Relaxed crystal structures

LuAlO3 (Pnma), relaxed in r2SCAN+D4:
{"group": "Pnma", "cell": {"a": 5.318, "b": 7.29, "c": 5.083}, "sites": [["Lu", "4c", 0.0632, 0.25, 0.484], ["Al", "4a", 0, 0, 0], ["O", "4c", 0.4712, 0.25, 0.597], ["O", "8d", 0.2007, 0.5503, 0.6991]]}

Sc2Ti2O7 (C2/m), relaxed in r2SCAN+D4:
{"group": "C2/m", "cell": {"a": 6.358, "b": 8.857, "c": 5.157, "beta": 100.33}, "sites": [["Sc", "4g", 0, 0.3123, 0], ["Ti", "4i", 0.2544, 0, 0.3957], ["O", "2c", 0, 0, 0.5], ["O", "4i", 0.4318, 0, 0.7319], ["O", "8j", 0.2293, 0.1729, 0.2006]]}

Sc2Ti2O7 (Fd-3m), relaxed in r2SCAN+D4:
{"group": "Fd-3m", "origin": 2, "cell": {"a": 9.773}, "sites": [["Sc", "16d", 0.5, 0.5, 0.5], ["Ti", "16c", 0, 0, 0], ["O", "48f", 0.3374, 0.125, 0.125], ["O", "8b", 0.375, 0.375, 0.375]]}

Zn3V2O8 (Cmce), relaxed in r2SCAN+D4:
{"group": "Cmce", "cell": {"a": 6.029, "b": 11.508, "c": 8.222}, "sites": [["Zn", "4a", 0, 0, 0], ["Zn", "8e", 0.25, 0.1361, 0.25], ["V", "8f", 0, 0.1224, 0.6202], ["O", "8f", 0, 0.0003, 0.7543], ["O", "8f", 0, 0.2503, 0.2289], ["O", "16g", 0.2293, 0.1186, 0.5012]]}

Bi2Se3 (R-3m), relaxed in r2SCAN+D4:
{"group": "R-3m", "cell": {"a": 4.148, "c": 29.556}, "sites": [["Bi", "6c", 0, 0, 0.3988], ["Se", "3a", 0, 0, 0], ["Se", "6c", 0, 0, 0.2154]]}

Al4C3 (R-3m), relaxed in r2SCAN+D4:
{"group": "R-3m", "cell": {"a": 3.329, "c": 24.883}, "sites": [["Al", "6c", 0, 0, 0.1301], ["Al", "6c", 0, 0, 0.2935], ["C", "3a", 0, 0, 0], ["C", "6c", 0, 0, 0.2168]]}
